Relaxed surfaces of Ni3PSi5 (Imm2)

Miller indices refer to the conventional cell with roughly a = 3.8 Å, b = 11.4 Å, c = 5.4 Å. A slab's termination, or an adsorbate's site, needn't be the most stable one. Unless it was free, the lattice is the bulk crystal's, which may come from another functional.

A (010) slab (12 Ni, 4 P and 20 Si atoms), relaxed in r2SCAN:
36
Lattice="3.826 0 0 0 10.7429 0 0 0 25.5569" pbc="T T F"
P 1.913 9.506 7.143
Si 1.913 1.26 7.177
Ni 0 10.727 7.281
Si 0 4.166 8.907
Si 0 6.609 8.908
Si 0 1.474 8.963
Ni 1.913 2.807 8.962
Ni 1.913 8.009 8.962
Si 0 9.299 8.988
Si 1.913 1.371 10.755
Si 1.913 6.695 10.779
Si 1.913 9.372 10.844
Ni 0 10.738 10.825
Si 1.913 4.043 10.877
Ni 0 5.376 10.979
P 0 1.289 12.778
Ni 1.913 2.619 12.778
Si 0 3.962 12.778
P 0 6.734 12.778
Ni 1.913 8.034 12.778
Si 0 9.403 12.778
Ni 0 5.376 14.578
Si 1.913 4.043 14.68
Si 1.913 9.372 14.713
Ni 0 10.738 14.731
Si 1.913 1.371 14.802
Si 1.913 6.695 14.778
Si 0 1.474 16.594
Ni 1.913 2.807 16.595
Si 0 6.609 16.649
Ni 1.913 8.009 16.595
Si 0 9.299 16.569
Si 0 4.166 16.65
Ni 0 10.727 18.276
Si 1.913 1.26 18.38
P 1.913 9.506 18.414

A (010) slab with H2O added as an adsorbate (2 H, 24 Ni, 1 O, 8 P and 40 Si atoms), relaxed in r2SCAN with the first 42 atoms held:
75
Lattice="7.6521 0 0 0 10.7429 0 0 0 25.5569" pbc="T T F"
Si 1.913 1.26 5.927
Si 5.739 1.26 5.927
P 1.913 9.506 5.893
P 5.739 9.506 5.893
Ni 0 10.727 6.031
Ni 3.826 10.727 6.031
Si 0 1.474 7.713
Si 3.826 1.474 7.713
Ni 1.913 2.807 7.712
Ni 5.739 2.807 7.712
Si 0 4.166 7.657
Si 3.826 4.166 7.657
Si 0 6.609 7.658
Si 3.826 6.609 7.658
Ni 1.913 8.009 7.712
Ni 5.739 8.009 7.712
Si 0 9.299 7.738
Si 3.826 9.299 7.738
Si 1.913 1.371 9.505
Si 5.739 1.371 9.505
Si 1.913 6.695 9.529
Si 5.739 6.695 9.529
Si 1.913 4.043 9.627
Si 5.739 4.043 9.627
Si 1.913 9.372 9.594
Si 5.739 9.372 9.594
Ni 0 10.738 9.575
Ni 3.826 10.738 9.575
Ni 0 5.376 9.729
Ni 3.826 5.376 9.729
P 0 1.289 11.528
P 3.826 1.289 11.528
Ni 1.913 2.619 11.528
Ni 5.739 2.619 11.528
Si 0 3.962 11.528
Si 3.826 3.962 11.528
P 0 6.734 11.528
P 3.826 6.734 11.528
Ni 1.913 8.034 11.528
Ni 5.739 8.034 11.528
Si 0 9.403 11.528
Si 3.826 9.403 11.528
Ni 0 5.377 13.324
Ni 3.826 5.377 13.33
Si 1.91 4.044 13.43
Si 5.742 4.044 13.43
Si 1.909 1.37 13.548
Si 5.743 1.37 13.548
Si 1.911 6.699 13.527
Si 5.741 6.699 13.527
Si 1.908 9.372 13.459
Si 5.744 9.372 13.459
Ni 0 10.741 13.507
Ni 3.826 10.737 13.477
Si 3.826 1.472 15.324
Ni 1.909 2.801 15.343
Ni 5.743 2.801 15.343
Ni 1.906 8.017 15.34
Ni 5.746 8.017 15.34
Si 3.826 9.294 15.308
Si 0 1.443 15.398
Si 0 4.164 15.392
Si 3.826 4.163 15.387
Si 0 6.614 15.388
Si 3.826 6.614 15.396
Si 0 9.34 15.375
Ni 3.826 10.729 17.012
Si 1.945 1.277 17.119
Si 5.707 1.277 17.119
P 1.943 9.479 17.148
P 5.709 9.479 17.148
Ni 0 10.742 17.161
O 0 10.583 19.461
H 0.766 10.014 19.617
H 6.886 10.014 19.617

A (010) slab with H2O added as an adsorbate (2 H, 24 Ni, 1 O, 8 P and 40 Si atoms), relaxed in r2SCAN with the first 42 atoms held:
75
Lattice="7.6521 0 0 0 10.7429 0 0 0 25.5569" pbc="T T F"
Si 1.913 1.26 5.927
Si 5.739 1.26 5.927
P 1.913 9.506 5.893
P 5.739 9.506 5.893
Ni 0 10.727 6.031
Ni 3.826 10.727 6.031
Si 0 1.474 7.713
Si 3.826 1.474 7.713
Ni 1.913 2.807 7.712
Ni 5.739 2.807 7.712
Si 0 4.166 7.657
Si 3.826 4.166 7.657
Si 0 6.609 7.658
Si 3.826 6.609 7.658
Ni 1.913 8.009 7.712
Ni 5.739 8.009 7.712
Si 0 9.299 7.738
Si 3.826 9.299 7.738
Si 1.913 1.371 9.505
Si 5.739 1.371 9.505
Si 1.913 6.695 9.529
Si 5.739 6.695 9.529
Si 1.913 4.043 9.627
Si 5.739 4.043 9.627
Si 1.913 9.372 9.594
Si 5.739 9.372 9.594
Ni 0 10.738 9.575
Ni 3.826 10.738 9.575
Ni 0 5.376 9.729
Ni 3.826 5.376 9.729
P 0 1.289 11.528
P 3.826 1.289 11.528
Ni 1.913 2.619 11.528
Ni 5.739 2.619 11.528
Si 0 3.962 11.528
Si 3.826 3.962 11.528
P 0 6.734 11.528
P 3.826 6.734 11.528
Ni 1.913 8.034 11.528
Ni 5.739 8.034 11.528
Si 0 9.403 11.528
Si 3.826 9.403 11.528
Ni 0 5.376 13.318
Ni 3.826 5.375 13.326
Si 1.911 4.048 13.431
Si 5.741 4.048 13.431
Si 1.909 6.689 13.527
Si 5.743 6.689 13.527
Si 1.913 9.369 13.463
Si 5.739 9.369 13.463
Ni 0 10.734 13.488
Ni 3.826 10.738 13.484
Si 1.912 1.374 13.552
Si 5.74 1.374 13.552
Si 0 1.481 15.343
Si 3.826 1.481 15.342
Ni 1.912 2.811 15.343
Ni 5.74 2.811 15.343
Ni 1.915 8.003 15.34
Ni 5.737 8.003 15.34
Si 0 9.282 15.32
Si 3.826 9.291 15.316
Si 0 4.177 15.399
Si 3.826 4.167 15.399
Si 0 6.604 15.438
Si 3.826 6.605 15.398
Ni 0 10.725 17.018
Ni 3.826 10.728 17.021
Si 1.912 1.26 17.126
Si 5.74 1.26 17.126
P 1.916 9.506 17.155
P 5.736 9.506 17.155
O 0 6.745 18.35
H 0.76 7.323 18.484
H 6.892 7.323 18.484

A (010) slab with NH3 added as an adsorbate (3 H, 1 N, 24 Ni, 8 P and 40 Si atoms), relaxed in r2SCAN with the first 42 atoms held:
76
Lattice="7.6521 0 0 0 10.7429 0 0 0 25.5569" pbc="T T F"
Si 1.913 1.26 5.927
Si 5.739 1.26 5.927
P 1.913 9.506 5.893
P 5.739 9.506 5.893
Ni 0 10.727 6.031
Ni 3.826 10.727 6.031
Si 0 1.474 7.713
Si 3.826 1.474 7.713
Ni 1.913 2.807 7.712
Ni 5.739 2.807 7.712
Si 0 4.166 7.657
Si 3.826 4.166 7.657
Si 0 6.609 7.658
Si 3.826 6.609 7.658
Ni 1.913 8.009 7.712
Ni 5.739 8.009 7.712
Si 0 9.299 7.738
Si 3.826 9.299 7.738
Si 1.913 1.371 9.505
Si 5.739 1.371 9.505
Si 1.913 6.695 9.529
Si 5.739 6.695 9.529
Si 1.913 4.043 9.627
Si 5.739 4.043 9.627
Si 1.913 9.372 9.594
Si 5.739 9.372 9.594
Ni 0 10.738 9.575
Ni 3.826 10.738 9.575
Ni 0 5.376 9.729
Ni 3.826 5.376 9.729
P 0 1.289 11.528
P 3.826 1.289 11.528
Ni 1.913 2.619 11.528
Ni 5.739 2.619 11.528
Si 0 3.962 11.528
Si 3.826 3.962 11.528
P 0 6.734 11.528
P 3.826 6.734 11.528
Ni 1.913 8.034 11.528
Ni 5.739 8.034 11.528
Si 0 9.403 11.528
Si 3.826 9.403 11.528
Ni 0.008 5.376 13.334
Ni 3.816 5.375 13.334
Si 1.912 4.039 13.425
Si 5.738 4.052 13.419
Si 1.912 1.367 13.541
Si 5.738 1.377 13.525
Si 1.913 6.693 13.537
Si 5.738 6.679 13.517
Si 1.913 9.371 13.476
Si 5.739 9.366 13.456
Ni 3.83 10.737 13.485
Ni 7.647 10.737 13.485
Si 3.857 1.502 15.329
Si 7.618 1.501 15.328
Ni 1.912 2.793 15.338
Ni 5.738 2.824 15.327
Ni 5.739 7.984 15.331
Si 3.834 9.272 15.297
Si 7.645 9.271 15.297
Si 0.006 4.165 15.411
Si 3.818 4.165 15.411
Si 0.006 6.606 15.404
Si 3.82 6.605 15.404
Ni 1.914 8.008 15.361
Si 1.909 1.205 17.004
Ni 3.826 10.724 16.987
Ni 7.642 10.722 16.986
P 5.734 9.491 17.13
Si 5.735 1.278 17.166
P 1.908 9.54 17.255
N 1.901 2.059 18.771
H 1.066 2.635 18.867
H 2.726 2.649 18.869
H 1.905 1.359 19.511

A (010) slab with NH3 added as an adsorbate (3 H, 1 N, 24 Ni, 8 P and 40 Si atoms), relaxed in r2SCAN with the first 42 atoms held:
76
Lattice="7.6521 0 0 0 10.7429 0 0 0 25.5569" pbc="T T F"
Si 1.913 1.26 5.927
Si 5.739 1.26 5.927
P 1.913 9.506 5.893
P 5.739 9.506 5.893
Ni 0 10.727 6.031
Ni 3.826 10.727 6.031
Si 0 1.474 7.713
Si 3.826 1.474 7.713
Ni 1.913 2.807 7.712
Ni 5.739 2.807 7.712
Si 0 4.166 7.657
Si 3.826 4.166 7.657
Si 0 6.609 7.658
Si 3.826 6.609 7.658
Ni 1.913 8.009 7.712
Ni 5.739 8.009 7.712
Si 0 9.299 7.738
Si 3.826 9.299 7.738
Si 1.913 1.371 9.505
Si 5.739 1.371 9.505
Si 1.913 6.695 9.529
Si 5.739 6.695 9.529
Si 1.913 4.043 9.627
Si 5.739 4.043 9.627
Si 1.913 9.372 9.594
Si 5.739 9.372 9.594
Ni 0 10.738 9.575
Ni 3.826 10.738 9.575
Ni 0 5.376 9.729
Ni 3.826 5.376 9.729
P 0 1.289 11.528
P 3.826 1.289 11.528
Ni 1.913 2.619 11.528
Ni 5.739 2.619 11.528
Si 0 3.962 11.528
Si 3.826 3.962 11.528
P 0 6.734 11.528
P 3.826 6.734 11.528
Ni 1.913 8.034 11.528
Ni 5.739 8.034 11.528
Si 0 9.403 11.528
Si 3.826 9.403 11.528
Ni 0.001 5.377 13.325
Ni 3.827 5.379 13.333
Si 1.91 4.043 13.431
Si 5.743 4.043 13.431
Si 1.908 1.367 13.546
Si 5.745 1.367 13.546
Si 1.91 6.704 13.53
Si 5.743 6.704 13.53
Si 1.907 9.372 13.457
Si 5.746 9.372 13.457
Ni 0 10.741 13.514
Ni 3.826 10.737 13.473
Si 3.827 1.463 15.32
Ni 1.907 2.793 15.342
Ni 5.745 2.793 15.342
Ni 1.903 8.027 15.342
Ni 5.752 8.026 15.342
Si 3.828 9.301 15.31
Si 0 1.422 15.419
Si 0.001 4.162 15.39
Si 3.826 4.16 15.382
Si 0.002 6.617 15.384
Si 3.827 6.619 15.396
Si 0.001 9.369 15.406
Ni 3.826 10.727 17.021
Si 1.958 1.283 17.119
Si 5.693 1.284 17.118
Ni 7.651 0.011 17.238
P 1.951 9.462 17.157
P 5.7 9.462 17.157
N 7.65 10.702 19.352
H 0.799 10.169 19.676
H 6.807 10.243 19.685
H 0.043 0.883 19.765
